Relaxed surfaces of Y3Sc5O12 (Ia-3d)

Miller indices refer to the conventional cell with roughly a = 12.7 Å. A slab's termination, or an adsorbate's site, needn't be the most stable one. Unless it was free, the lattice is the bulk crystal's, which may come from another functional.

A (100) slab with Sc3Y5O12 beyond the crystal's formula (O96Sc38Y26), relaxed in r2SCAN:
160
Lattice="12.7752 0 0 0 12.7752 0 0 0 28.7673" pbc="T T F"
O 5.406 0.962 8.183
Y 6.258 2.949 8.201
O 4.032 3.243 8.213
O 8.597 3.247 8.343
Y 12.605 9.425 8.26
O 2.12 9.323 8.421
O 10.428 9.659 8.445
O 1.902 0.31 8.9
O 4.47 6.617 8.925
O 10.953 6.243 8.957
O 8.312 12.516 9.011
Sc 3.525 1.493 9.143
Sc 9.643 4.723 9.213
O 11.699 1.941 9.271
O 0.917 4.468 9.48
Sc 3.226 8.007 9.468
O 7.194 8.409 9.473
Sc 9.604 11.128 9.54
Sc 6.386 0.065 9.625
Sc 12.689 0.294 9.614
O 0.296 10.985 9.567
Y 2.719 11.181 9.639
Y 9.495 1.61 9.735
Y 3.239 4.699 9.654
Sc 6.375 6.572 9.681
O 5.858 4.475 9.794
O 8.334 6.008 9.826
Sc 0.064 6.225 9.812
Y 9.486 7.939 9.759
O 12.403 8.316 9.998
O 7.041 1.874 10.118
O 2.031 6.748 10.406
O 10.792 12.434 10.43
O 4.3 12.67 10.436
O 2.96 2.677 10.677
O 4.074 9.348 10.698
O 10.239 3.664 10.82
Y 12.611 3.221 10.929
O 8.887 9.944 10.941
Sc 6.441 3.335 11.253
Y 6.519 9.471 11.253
Sc 0.24 9.737 11.273
O 0.283 0.905 11.478
O 6.671 11.84 11.48
O 6.222 7.056 11.65
O 12.481 5.617 11.672
O 2.025 11.021 11.728
O 9.238 1.318 12.045
O 3.588 5.079 12.017
O 9.767 7.576 12.045
O 5.264 2.41 12.515
O 1.253 8.567 12.527
Sc 3.244 3.09 12.607
O 7.668 4.065 12.591
O 11.614 10.164 12.551
Sc 1.564 12.756 12.621
Y 1.667 6.302 12.746
Sc 3.174 9.463 12.712
Sc 8.003 12.706 12.679
Y 11.159 0.094 12.799
Sc 9.605 3.256 12.78
Sc 4.849 6.32 12.846
Sc 9.609 9.596 12.843
Y 4.908 12.755 12.773
O 1.305 3.84 12.923
Sc 11.17 6.444 12.857
O 11.486 2.445 13.081
Y 8.008 6.372 13.067
O 5.002 10.366 13.149
O 7.594 8.857 13.2
O 2.966 1.103 13.42
O 9.333 11.557 13.514
O 9.928 5.152 13.625
O 3.587 7.616 13.583
O 0.282 12.184 13.937
O 6.732 0.659 13.979
O 6.11 5.627 14.151
O 12.365 7.19 14.199
Sc 12.774 3.295 14.28
Y 6.421 3.16 14.384
Y 0.113 9.468 14.384
Sc 6.286 9.583 14.488
O 3.954 3.471 14.616
O 2.391 9.992 14.568
O 8.922 2.849 14.788
O 10.172 9.3 14.831
O 4.43 12.429 15.142
O 1.966 5.994 15.184
O 10.8 0.249 15.253
O 8.478 6.616 15.347
O 0.724 1.987 15.567
O 11.99 4.579 15.618
Y 3.21 1.573 15.701
O 7.137 10.87 15.686
O 5.741 8.276 15.845
Sc 3.262 4.733 15.921
Sc 3.138 11.186 15.911
Sc 12.761 12.747 15.925
Y 9.602 4.673 15.994
Y 3.279 7.914 16.021
Y 9.487 11.198 15.968
Sc 6.325 12.752 15.987
Sc 9.65 1.579 16.088
Sc 0.119 6.408 16.055
Sc 9.6 8.018 16.146
O 5.516 1.913 16.177
Sc 6.492 6.338 16.16
O 1.015 8.328 16.241
O 12.193 10.743 16.216
O 7.171 4.318 16.253
O 8.263 0.344 16.722
O 2.006 12.59 16.723
O 4.502 5.994 16.75
O 11.336 7.557 17.039
O 2.526 3.359 17.118
O 3.964 9.875 17.095
O 10.517 2.91 17.287
O 8.676 9.298 17.289
Y 0.11 3.063 17.515
Sc 6.246 3.141 17.514
Sc 12.62 9.342 17.494
O 12.413 0.694 17.826
Y 6.36 9.745 17.838
O 5.917 12.118 17.948
O 0.233 5.507 18.069
O 6.905 6.622 18.091
O 9.686 5.282 18.331
O 9.922 11.565 18.337
O 2.834 7.55 18.362
O 7.707 2.54 18.649
O 1.266 9.953 18.769
O 3.574 1.247 18.941
Y 1.643 0.096 19.008
Y 7.971 0.086 19.032
O 5.107 3.723 18.973
Sc 3.356 9.518 18.956
Sc 3.01 3.207 19.086
Sc 9.517 3.196 19.143
Y 4.883 6.342 19.113
Y 11.176 6.862 19.128
O 11.371 9.286 19.2
Sc 9.287 9.667 19.154
Sc 11.229 12.753 19.227
O 1.172 2.387 19.294
Sc 1.575 6.356 19.3
O 5.114 8.664 19.287
O 7.64 10.657 19.496
Sc 8.089 6.057 19.625
Sc 4.859 12.713 19.554
O 9.84 1.269 19.756
O 2.965 5.112 19.842
O 3.338 11.404 19.81
O 9.272 7.679 19.867
O 0.258 7.461 20.346
O 12.698 11.929 20.323
O 6.334 0.985 20.424
Y 0.156 9.752 20.507
Y 6.632 3.324 20.567
O 8.619 4.175 20.584
O 6.338 5.55 20.554

A (100) slab with Sc7YO12 beyond the crystal's formula (O96Sc42Y22), relaxed in r2SCAN:
160
Lattice="12.7752 0 0 0 12.7752 0 0 0 30.6541" pbc="T T F"
Sc 6.561 2.45 8.926
Sc 12.615 8.848 8.947
O 6.499 0.517 8.965
O 12.663 6.913 8.972
O 6.288 6.961 9.44
O 0.077 0.615 9.489
O 3.53 1.249 9.764
O 2.851 7.641 9.768
O 9.339 5.229 9.914
O 9.832 11.623 9.935
O 5.398 3.462 10.055
Sc 1.45 6.367 10.135
O 1 9.877 10.066
Sc 4.935 12.753 10.13
O 7.961 2.488 10.172
O 11.219 8.893 10.199
Sc 7.814 6.412 10.432
Sc 11.341 0.031 10.487
O 2.833 4.975 10.485
O 3.562 11.357 10.457
Sc 3.445 3.088 10.644
Y 1.745 0.118 10.66
Y 8.115 0.089 10.713
Sc 9.761 3.405 10.729
Y 4.644 6.514 10.666
Y 11.039 6.49 10.726
Sc 2.952 9.475 10.652
Sc 9.406 9.788 10.743
O 11.637 4.218 10.932
O 7.521 10.602 10.909
O 10.099 1.382 11.329
O 9.055 7.763 11.275
O 1.826 2.232 11.588
O 4.585 8.619 11.585
O 5.993 0.61 11.697
O 0.395 7.03 11.689
O 6.669 5.565 11.823
O 12.486 11.946 11.863
Sc 0.169 3.214 12.042
Sc 6.23 9.617 12.049
Y 6.465 3.334 12.127
Y 12.699 9.707 12.141
O 4.184 3.123 12.539
O 8.918 3.596 12.533
O 2.216 9.502 12.541
O 10.232 9.958 12.562
O 2.068 0.049 12.978
O 10.775 6.219 13.002
O 4.321 6.429 13.01
O 8.388 12.563 12.986
O 12.153 2.014 13.412
O 0.846 4.479 13.398
O 7.071 8.394 13.367
Sc 3.139 1.661 13.477
Sc 3.258 8.053 13.504
O 5.577 10.843 13.461
Sc 6.362 0.024 13.649
Sc 0.073 6.434 13.645
Sc 0.074 0.011 13.75
Y 9.621 1.666 13.712
Sc 6.367 6.393 13.72
Y 9.457 8.049 13.728
Sc 9.629 4.871 13.832
O 7.182 1.983 13.869
Y 3.143 4.806 13.94
O 12.038 8.36 13.915
Sc 9.549 11.257 13.855
Y 3.125 11.185 14.006
O 5.764 4.515 14.202
O 0.685 10.883 14.181
O 4.415 0.384 14.428
O 1.959 6.837 14.446
O 8.304 6.133 14.52
O 10.855 12.592 14.494
O 2.435 2.792 14.923
O 10.346 3.494 15.037
O 3.856 9.208 14.991
O 8.723 9.916 15.008
Sc 6.503 3.141 15.325
Y 0.011 3.182 15.327
Sc 0.053 9.466 15.329
Y 6.37 9.599 15.327
O 12.475 5.623 15.617
O 6.053 7.246 15.646
O 0.402 0.759 15.731
O 6.761 12.113 15.663
O 9.836 7.665 16.134
O 9.132 1.235 16.208
O 3.377 5.114 16.16
O 2.81 11.554 16.226
O 5.086 2.509 16.473
O 11.454 10.205 16.452
Y 4.784 0.069 16.648
Y 11.163 0.051 16.714
O 7.609 3.931 16.739
Sc 11.098 6.34 16.822
Sc 4.712 6.42 16.799
O 1.211 8.787 16.785
Sc 3.182 3.12 16.905
Y 1.528 6.348 16.942
Y 7.92 6.512 16.926
Sc 9.576 9.602 16.934
Sc 9.535 3.12 17.009
Sc 3.17 9.607 17.006
Sc 1.533 0.055 17.177
O 1.18 3.816 17.242
O 5.126 10.392 17.194
Sc 7.916 12.711 17.15
O 11.49 2.347 17.256
O 7.575 8.898 17.287
O 9.54 11.648 17.644
O 3.145 1.126 17.676
O 9.75 5.194 17.652
O 3.406 7.581 17.668
O 6.467 0.978 18.113
O 6.011 5.737 18.092
O 12.373 7.051 18.121
O 0.07 11.785 18.115
Y 6.262 3.27 18.513
Y 12.635 9.504 18.527
Sc 12.755 3.025 18.612
Sc 6.352 9.739 18.605
O 4.023 3.483 18.791
O 10.404 9.3 18.831
O 8.939 2.799 18.965
O 2.584 9.976 18.957
O 0.962 1.368 19.066
O 7.35 11.384 19.069
O 1.811 5.87 19.325
O 8.206 6.914 19.379
O 11.751 4.332 19.722
O 5.367 8.448 19.745
Y 9.479 4.93 19.928
Sc 12.564 6.208 19.925
Sc 6.181 6.563 19.911
Y 3.105 7.854 19.941
Sc 6.494 0.241 20.002
Y 3.076 1.448 19.994
Y 9.455 11.325 19.988
Sc 0.106 12.524 20.01
O 10.994 0.361 20.169
Sc 3.163 4.628 20.167
Sc 9.557 8.155 20.222
O 4.612 12.407 20.197
Sc 9.602 1.744 20.519
O 7.076 4.75 20.455
O 0.706 8.008 20.482
Sc 3.216 11.034 20.525
O 6.092 2.194 20.588
O 12.507 10.571 20.599
O 4.346 6.137 20.719
O 10.74 6.63 20.741
O 8.328 0.343 20.886
O 1.944 12.439 20.89
O 2.578 3.117 21.165
O 9.008 9.681 21.214
O 9.056 3.306 21.683
Sc 7.121 3.354 21.707
Sc 0.744 9.408 21.728
O 2.676 9.47 21.689

A (100) slab with Sc3Y7O12 beyond the crystal's formula (O192Sc78Y52), relaxed in r2SCAN:
322
Lattice="18.0669 0 0 0 18.0669 0 0 0 28.0752" pbc="T T F"
Sc 11.292 11.292 7.494
Y 6.563 6.742 7.842
Y 16.021 15.841 7.842
Y 15.45 7.086 7.877
Y 7.134 15.497 7.877
O 14.044 8.656 8.048
O 8.54 13.928 8.048
O 8.189 5.211 8.191
O 5.017 8.315 8.196
O 17.567 14.268 8.196
O 14.395 17.373 8.191
O 16.666 1.609 8.667
O 5.917 2.908 8.667
O 17.033 5.551 8.715
O 11.845 5.844 8.67
O 1.668 7.583 8.658
O 7.646 10.676 8.694
O 14.937 11.908 8.694
O 2.848 15.001 8.658
O 10.739 16.74 8.67
O 5.551 17.033 8.715
O 10.963 9.916 8.769
O 11.62 12.668 8.769
O 9.829 1.831 9.018
O 12.755 2.686 9.018
O 1.83 0.598 9.137
O 2.687 3.919 9.137
Sc 9.91 5.854 9.129
O 0.621 10.919 9.066
O 3.895 11.665 9.066
Sc 12.673 16.73 9.129
Sc 5.824 0.945 9.176
Sc 16.76 3.572 9.176
O 7.641 7.822 9.189
O 16.512 8.413 9.213
O 6.072 14.17 9.213
O 14.943 14.761 9.189
Y 14.446 1.331 9.297
Y 8.137 3.185 9.297
Sc 0.362 9.014 9.276
Sc 9.049 9.289 9.275
Sc 13.535 13.295 9.275
Sc 4.155 13.57 9.276
Sc 13.275 4.552 9.419
Sc 3.539 7.635 9.426
Y 12.406 7.931 9.426
Sc 14.891 10.025 9.379
Y 5.507 10.162 9.429
Y 17.077 12.422 9.429
Sc 7.692 12.558 9.379
Y 10.178 14.653 9.426
Sc 0.978 14.948 9.426
Sc 9.308 18.032 9.419
Sc 17.999 0.369 9.485
Sc 4.584 4.148 9.485
Y 1.156 5.527 9.512
O 5.36 6.019 9.484
O 17.223 16.565 9.484
Y 3.361 17.057 9.512
O 14.416 6.379 9.594
O 8.168 16.205 9.594
O 10.194 7.611 10.026
O 12.39 14.972 10.026
O 7.524 1.009 10.053
O 15.06 3.508 10.053
O 12.748 0.207 10.369
O 4.289 0.955 10.439
O 0.228 3.562 10.439
O 9.836 4.31 10.369
O 3.63 9.244 10.532
O 13.283 9.792 10.527
O 9.301 12.791 10.527
O 0.886 13.339 10.532
Y 11.292 2.258 10.65
Y 2.258 11.292 10.694
Y 2.258 2.258 10.75
Sc 16.095 6.655 10.807
Sc 6.489 15.929 10.807
O 2.656 6.432 10.922
Sc 6.634 7.173 10.9
O 16.1 10.873 10.881
Y 11.292 11.292 10.873
O 6.484 11.71 10.881
Sc 15.95 15.411 10.9
O 1.861 16.152 10.922
O 0.744 9.264 11.22
O 9.356 9.923 11.157
O 13.227 12.66 11.157
O 3.773 13.32 11.22
O 9.874 0.292 11.319
O 12.709 4.225 11.319
O 0.035 6.288 11.308
O 4.482 16.296 11.308
O 0.252 0.734 11.407
O 4.264 3.783 11.407
O 6.279 9.117 11.38
O 16.305 13.466 11.38
O 15.103 1.139 11.502
O 7.481 3.378 11.502
O 12.375 7.474 11.684
O 10.209 15.109 11.684
O 8.077 6.493 12.029
O 14.507 16.091 12.029
O 15.513 8.034 12.149
O 7.071 14.549 12.149
O 15.903 5.214 12.171
Sc 1.219 7.675 12.234
Sc 7.732 10.329 12.202
Sc 14.852 12.254 12.202
Sc 3.297 14.908 12.234
O 6.681 17.37 12.171
Sc 9.043 4.563 12.26
O 5.261 6.929 12.342
O 17.323 15.654 12.342
Sc 13.54 18.02 12.26
Sc 4.694 0.104 12.381
Y 8.002 1.127 12.446
Y 14.581 3.39 12.446
Sc 17.89 4.413 12.381
Y 10.12 8.031 12.398
Y 12.464 14.552 12.398
Sc 16.77 1.077 12.535
Sc 5.814 3.439 12.535
Sc 12.414 5.73 12.534
Sc 13.565 8.996 12.456
Sc 9.018 13.588 12.456
Sc 10.17 16.854 12.534
Sc 4.445 8.939 12.555
Y 17.009 9.91 12.62
Y 5.575 12.674 12.62
Sc 0.071 13.644 12.555
O 2.694 0.789 12.737
O 12.702 1.837 12.723
O 9.882 2.68 12.723
O 1.823 3.728 12.737
O 11.632 9.914 12.727
O 3.731 10.936 12.675
O 0.785 11.648 12.675
O 10.952 12.669 12.727
Y 3.534 5.581 12.757
Y 0.982 17.002 12.757
O 10.547 5.716 13.1
O 12.036 16.867 13.1
O 5.748 1.64 13.217
O 16.836 2.877 13.217
O 14.709 10.552 13.268
O 7.875 12.032 13.268
O 2.879 7.845 13.354
O 1.638 14.739 13.354
O 8.312 8.93 13.605
O 14.271 13.653 13.605
O 17.925 8.125 13.694
O 4.658 14.459 13.694
O 13.806 5.242 13.828
O 8.778 17.342 13.828
O 5.39 4.753 13.922
O 17.194 17.831 13.922
Sc 2.258 2.258 14.044
Sc 11.292 2.258 14.031
Y 15.809 6.646 14.038
Y 6.775 6.694 14.038
Sc 2.258 11.292 13.969
Y 6.775 15.938 14.038
Y 15.809 15.889 14.038
Sc 11.292 11.292 14.106
O 8.16 4.753 14.154
O 17.811 5.242 14.247
O 4.772 17.342 14.247
O 14.423 17.831 14.154
O 13.692 8.125 14.381
O 8.892 14.459 14.381
O 5.238 8.93 14.471
O 17.346 13.653 14.471
O 10.671 7.845 14.721
O 11.913 14.739 14.721
O 16.908 10.552 14.807
O 5.675 12.032 14.807
O 7.802 1.64 14.859
O 14.781 2.877 14.859
O 3.003 5.716 14.975
O 1.514 16.867 14.975
O 10.856 0.789 15.338
O 11.727 3.728 15.338
Y 10.016 5.581 15.318
O 1.919 9.914 15.348
O 2.598 12.669 15.348
Y 12.568 17.002 15.318
O 0.849 1.837 15.352
O 3.668 2.68 15.352
O 9.819 10.936 15.4
O 12.765 11.648 15.4
Sc 14.847 1.077 15.54
Sc 7.736 3.439 15.54
Sc 1.136 5.73 15.542
Sc 9.105 8.939 15.52
Y 14.608 9.91 15.455
Y 7.975 12.674 15.455
Sc 13.479 13.644 15.52
Sc 3.381 16.854 15.542
Y 5.548 1.127 15.629
Y 17.036 3.39 15.629
Sc 18.052 8.996 15.619
Sc 4.532 13.588 15.619
Sc 8.856 0.104 15.694
Sc 13.727 4.413 15.694
O 8.289 6.929 15.733
Y 3.43 8.031 15.677
Y 1.086 14.552 15.677
O 14.294 15.654 15.733
Sc 4.507 4.563 15.816
Sc 12.331 7.675 15.842
Sc 10.253 14.908 15.842
Sc 0.01 18.02 15.816
O 15.714 5.214 15.904
O 16.104 8.034 15.926
Sc 5.819 10.329 15.873
Sc 16.765 12.254 15.873
O 6.479 14.549 15.926
O 6.869 17.37 15.904
O 5.474 6.493 16.047
O 17.11 16.091 16.047
O 1.176 7.474 16.391
O 3.341 15.109 16.391
O 16.514 1.139 16.573
O 6.07 3.378 16.573
O 13.298 0.734 16.669
O 9.286 3.783 16.669
O 7.272 9.117 16.695
O 15.312 13.466 16.695
O 3.676 0.292 16.757
O 0.841 4.225 16.757
O 13.515 6.288 16.767
O 9.068 16.296 16.767
O 12.806 9.264 16.855
O 4.194 9.923 16.919
O 0.323 12.66 16.919
O 9.777 13.32 16.855
O 10.894 6.432 17.153
Sc 6.916 7.173 17.175
O 15.517 10.873 17.194
Y 2.258 11.292 17.202
O 7.067 11.71 17.194
Sc 15.667 15.411 17.175
O 11.689 16.152 17.153
Y 11.292 2.258 17.325
Sc 15.522 6.655 17.268
Sc 7.061 15.929 17.268
Y 2.258 2.258 17.425
Y 11.292 11.292 17.381
O 9.92 9.244 17.543
O 0.267 9.792 17.548
O 4.25 12.791 17.548
O 12.664 13.339 17.543
O 9.261 0.955 17.636
O 13.322 3.562 17.636
O 0.803 0.207 17.707
O 3.714 4.31 17.707
O 6.026 1.009 18.023
O 16.557 3.508 18.023
O 3.356 7.611 18.049
O 1.161 14.972 18.049
O 17.201 6.379 18.481
O 5.382 16.205 18.481
Sc 13.618 0.369 18.59
Sc 8.966 4.148 18.59
Y 12.394 5.527 18.563
O 8.19 6.019 18.591
Sc 10.011 7.635 18.649
Y 1.144 7.931 18.649
Y 8.044 10.162 18.647
Y 14.54 12.422 18.647
Y 3.372 14.653 18.649
Sc 12.572 14.948 18.649
O 14.394 16.565 18.591
Y 10.189 17.057 18.563
Sc 0.275 4.552 18.656
Sc 16.726 10.025 18.696
Sc 5.858 12.558 18.696
Sc 4.242 18.032 18.656
Y 17.171 1.331 18.779
Y 5.413 3.185 18.779
Sc 13.188 9.014 18.799
Sc 4.501 9.289 18.8
Sc 0.015 13.295 18.8
Sc 9.395 13.57 18.799
O 11.721 0.598 18.938
Sc 7.727 0.945 18.899
Sc 14.857 3.572 18.899
O 10.863 3.919 18.938
Sc 3.64 5.854 18.946
O 5.91 7.822 18.886
O 15.106 8.413 18.862
O 7.478 14.17 18.862
O 16.674 14.761 18.886
Sc 0.877 16.73 18.946
O 12.929 10.919 19.009
O 9.655 11.665 19.009
O 3.721 1.831 19.057
O 0.796 2.686 19.057
O 2.587 9.916 19.306
O 1.93 12.668 19.306
O 14.951 1.609 19.408
O 7.633 2.908 19.408
O 14.584 5.551 19.36
O 1.706 5.844 19.406
O 11.882 7.583 19.417
O 5.904 10.676 19.381
O 16.68 11.908 19.381
O 10.702 15.001 19.417
O 2.811 16.74 19.406
O 8 17.033 19.36
O 5.361 5.211 19.884
O 8.534 8.315 19.879
O 14.05 14.268 19.879
O 17.222 17.373 19.884
O 17.573 8.656 20.027
O 5.01 13.928 20.027
Y 6.987 6.742 20.234
Y 16.167 7.086 20.198
Y 6.416 15.497 20.198
Y 15.596 15.841 20.234
Sc 2.258 11.292 20.581

A (100) slab with Sc3Y7O12 beyond the crystal's formula (O192Sc78Y52, net moment 6 μB), relaxed in r2SCAN:
322
Lattice="18.0669 0 0 0 18.0669 0 0 0 28.0752" pbc="T T F"
Sc 11.292 11.292 7.479
Y 6.54 6.713 7.845
Y 16.043 15.871 7.845
Y 15.394 7.029 7.896
Y 7.19 15.554 7.896
O 13.999 8.65 8.036
O 8.585 13.933 8.036
O 8.193 5.217 8.173
O 5.016 8.311 8.179
O 17.568 14.273 8.179
O 14.391 17.367 8.173
O 16.663 1.622 8.672
O 5.92 2.894 8.672
O 11.832 5.836 8.662
O 1.657 7.584 8.66
O 10.883 9.928 8.701
O 7.68 10.688 8.657
O 14.904 11.895 8.657
O 11.701 12.655 8.701
O 2.859 14.999 8.66
O 10.752 16.747 8.662
O 17.013 5.639 8.858
O 5.571 16.945 8.858
O 9.829 1.851 9.015
O 12.755 2.665 9.015
O 1.827 0.597 9.144
O 2.689 3.919 9.144
Sc 9.906 5.847 9.131
O 0.608 10.92 9.052
O 3.909 11.664 9.052
Sc 12.678 16.736 9.131
Sc 5.863 0.91 9.15
Sc 16.721 3.607 9.15
O 7.633 7.815 9.168
O 16.48 8.448 9.193
O 6.103 14.136 9.193
O 14.951 14.769 9.168
Y 14.453 1.334 9.289
Y 8.131 3.183 9.289
Sc 0.335 9.011 9.263
Sc 9.027 9.276 9.323
Sc 13.556 13.308 9.323
Sc 4.182 13.573 9.263
Sc 13.295 4.536 9.356
Sc 3.529 7.64 9.415
Sc 14.878 10.01 9.372
Y 5.516 10.162 9.417
Y 17.068 12.422 9.417
Sc 7.705 12.574 9.372
Sc 0.987 14.944 9.415
Sc 9.289 18.048 9.356
Sc 17.995 0.391 9.492
Sc 4.588 4.125 9.492
Y 1.155 5.527 9.55
O 5.36 6.005 9.485
Y 12.42 7.887 9.456
Y 10.164 14.697 9.456
O 17.223 16.579 9.485
Y 3.362 17.056 9.55
O 14.369 6.423 9.664
O 8.214 16.161 9.664
O 10.196 7.618 10.018
O 12.387 14.965 10.018
O 7.523 1.021 10.085
O 15.061 3.496 10.085
O 12.756 0.199 10.371
O 4.304 0.95 10.423
O 0.213 3.567 10.423
O 9.827 4.317 10.371
O 3.641 9.252 10.516
O 13.249 9.8 10.514
O 9.335 12.783 10.514
O 0.876 13.332 10.516
Y 11.292 2.258 10.641
Y 2.258 2.258 10.747
Y 2.258 11.292 10.67
Sc 16.114 6.644 10.801
Sc 6.47 15.94 10.801
O 2.67 6.449 10.922
Sc 6.635 7.161 10.898
O 16.076 10.888 10.874
Y 11.292 11.292 10.915
O 6.508 11.695 10.874
Sc 15.948 15.422 10.898
O 1.847 16.135 10.922
O 0.732 9.263 11.206
O 9.357 9.92 11.18
O 13.227 12.664 11.18
O 3.785 13.32 11.206
O 9.873 0.297 11.288
O 12.711 4.22 11.288
O 0.254 0.735 11.416
O 4.263 3.782 11.416
O 0.059 6.285 11.359
O 6.293 9.11 11.361
O 16.291 13.474 11.361
O 4.457 16.299 11.359
O 15.107 1.118 11.498
O 7.476 3.399 11.498
O 12.357 7.484 11.71
O 10.227 15.099 11.71
O 8.089 6.511 12.028
O 14.494 16.073 12.028
O 15.91 5.22 12.177
Sc 1.224 7.69 12.241
O 15.517 8.048 12.151
Sc 7.726 10.321 12.223
Sc 14.858 12.262 12.223
O 7.066 14.536 12.151
Sc 3.292 14.894 12.241
O 6.673 17.364 12.177
Sc 9.043 4.561 12.262
O 5.265 6.928 12.334
O 17.319 15.656 12.334
Sc 13.54 18.023 12.262
Sc 4.694 0.112 12.388
Y 8.003 1.124 12.428
Y 14.581 3.393 12.428
Sc 17.89 4.405 12.388
Y 10.122 8.019 12.421
Y 12.462 14.565 12.421
Sc 16.767 1.075 12.54
Sc 5.817 3.441 12.54
Sc 12.416 5.712 12.51
Sc 4.451 8.939 12.539
Sc 13.57 8.997 12.461
Sc 0.066 13.645 12.539
Sc 9.013 13.586 12.461
Sc 10.167 16.872 12.51
Y 16.996 9.904 12.609
Y 5.588 12.68 12.609
O 2.693 0.792 12.731
O 12.703 1.834 12.726
O 9.88 2.683 12.726
O 1.824 3.725 12.731
O 11.633 9.926 12.739
O 3.733 10.932 12.658
O 0.784 11.652 12.658
O 10.951 12.658 12.739
Y 3.532 5.577 12.756
Y 0.984 17.007 12.756
O 10.553 5.715 13.104
O 12.03 16.869 13.104
O 5.751 1.643 13.217
O 16.832 2.873 13.217
O 14.708 10.557 13.275
O 7.876 12.026 13.275
O 2.892 7.855 13.353
O 1.625 14.729 13.353
O 8.298 8.928 13.626
O 14.285 13.655 13.626
O 17.931 8.142 13.696
O 4.653 14.441 13.696
O 13.802 5.234 13.813
O 8.782 17.35 13.813
O 5.39 4.763 13.922
Sc 2.258 11.292 13.945
O 17.193 17.821 13.922
Sc 2.258 2.258 14.042
Sc 11.292 2.258 14.033
Y 15.809 6.64 14.038
Y 6.775 6.704 14.038
Y 6.775 15.943 14.038
Y 15.809 15.88 14.038
Sc 11.292 11.292 14.13
O 8.16 4.763 14.153
O 14.424 17.821 14.153
O 17.815 5.234 14.262
O 4.768 17.35 14.262
O 13.686 8.142 14.379
O 5.252 8.928 14.45
O 17.332 13.655 14.45
O 8.897 14.441 14.379
O 10.659 7.855 14.722
O 11.925 14.729 14.722
O 16.909 10.557 14.8
O 5.674 12.026 14.8
O 7.799 1.643 14.858
O 14.785 2.873 14.858
O 2.997 5.715 14.971
O 1.52 16.869 14.971
O 10.858 0.792 15.344
O 0.847 1.834 15.349
O 3.67 2.683 15.349
O 11.726 3.725 15.344
Y 10.018 5.577 15.32
O 1.917 9.926 15.336
O 2.599 12.658 15.336
Y 12.566 17.007 15.32
O 9.817 10.932 15.417
O 12.767 11.652 15.417
Sc 14.85 1.075 15.535
Sc 7.733 3.441 15.535
Sc 9.099 8.939 15.536
Y 14.621 9.904 15.467
Y 7.962 12.68 15.467
Sc 13.484 13.645 15.536
Y 5.547 1.124 15.647
Y 17.036 3.393 15.647
Sc 1.134 5.712 15.566
Sc 18.047 8.997 15.614
Sc 4.537 13.586 15.614
Sc 3.383 16.872 15.566
Sc 8.856 0.112 15.687
Sc 13.727 4.405 15.687
O 8.285 6.928 15.741
Y 3.428 8.019 15.654
Y 1.088 14.565 15.654
O 14.298 15.656 15.741
Sc 4.507 4.561 15.813
Sc 12.326 7.69 15.834
Sc 10.258 14.894 15.834
Sc 0.01 18.023 15.813
O 15.707 5.22 15.899
O 16.1 8.048 15.925
Sc 5.824 10.321 15.852
Sc 16.759 12.262 15.852
O 6.484 14.536 15.925
O 6.877 17.364 15.899
O 5.461 6.511 16.047
O 17.123 16.073 16.047
O 1.193 7.484 16.365
O 3.323 15.099 16.365
O 16.51 1.118 16.577
O 6.074 3.399 16.577
O 13.296 0.735 16.659
O 9.287 3.782 16.659
O 13.491 6.285 16.716
O 7.258 9.11 16.714
O 15.326 13.474 16.714
O 9.093 16.299 16.716
O 3.678 0.297 16.787
O 0.839 4.22 16.787
O 12.818 9.263 16.869
O 4.193 9.92 16.895
O 0.323 12.664 16.895
O 9.765 13.32 16.869
O 10.88 6.449 17.154
Sc 6.915 7.161 17.177
O 15.541 10.888 17.201
Y 2.258 11.292 17.16
O 7.042 11.695 17.201
Sc 15.669 15.422 17.177
O 11.703 16.135 17.154
Y 11.292 2.258 17.329
Sc 15.503 6.644 17.275
Sc 7.08 15.94 17.275
Y 2.258 2.258 17.434
Y 11.292 11.292 17.405
O 9.909 9.252 17.559
O 0.301 9.8 17.562
O 4.215 12.783 17.562
O 12.675 13.332 17.559
O 0.794 0.199 17.704
O 9.246 0.95 17.652
O 13.337 3.567 17.652
O 3.723 4.317 17.704
O 6.028 1.021 17.99
O 16.556 3.496 17.99
O 3.354 7.618 18.057
O 1.163 14.965 18.057
O 17.248 6.423 18.411
O 5.336 16.161 18.411
Y 12.395 5.527 18.525
Y 10.188 17.056 18.525
Sc 13.622 0.391 18.583
Sc 8.962 4.125 18.583
O 8.19 6.005 18.59
Y 1.13 7.887 18.619
Y 3.387 14.697 18.619
O 14.394 16.579 18.59
Sc 0.256 4.536 18.719
Sc 10.021 7.64 18.66
Sc 16.739 10.01 18.703
Y 8.034 10.162 18.658
Y 14.549 12.422 18.658
Sc 5.845 12.574 18.703
Sc 12.563 14.944 18.66
Sc 4.261 18.048 18.719
Y 17.164 1.334 18.786
Y 5.42 3.183 18.786
Sc 13.215 9.011 18.813
Sc 4.523 9.276 18.752
Sc 18.061 13.308 18.752
Sc 9.368 13.573 18.813
O 11.723 0.597 18.931
Sc 7.687 0.91 18.925
Sc 14.896 3.607 18.925
O 10.861 3.919 18.931
Sc 3.644 5.847 18.944
O 5.918 7.815 18.907
O 15.137 8.448 18.882
O 7.447 14.136 18.882
O 16.666 14.769 18.907
Sc 0.872 16.736 18.944
O 12.942 10.92 19.023
O 9.641 11.664 19.023
O 3.722 1.851 19.061
O 0.795 2.665 19.061
O 14.604 5.639 19.217
O 7.979 16.945 19.217
O 14.954 1.622 19.404
O 7.63 2.894 19.404
O 1.718 5.836 19.413
O 11.893 7.584 19.415
O 2.668 9.928 19.374
O 5.87 10.688 19.418
O 16.713 11.895 19.418
O 1.849 12.655 19.374
O 10.691 14.999 19.415
O 2.798 16.747 19.413
O 5.357 5.217 19.902
O 8.534 8.311 19.896
O 14.049 14.273 19.896
O 17.226 17.367 19.902
O 17.619 8.65 20.04
O 4.965 13.933 20.04
Y 7.01 6.713 20.23
Y 16.223 7.029 20.179
Y 6.361 15.554 20.179
Y 15.574 15.871 20.23
Sc 2.258 11.292 20.596
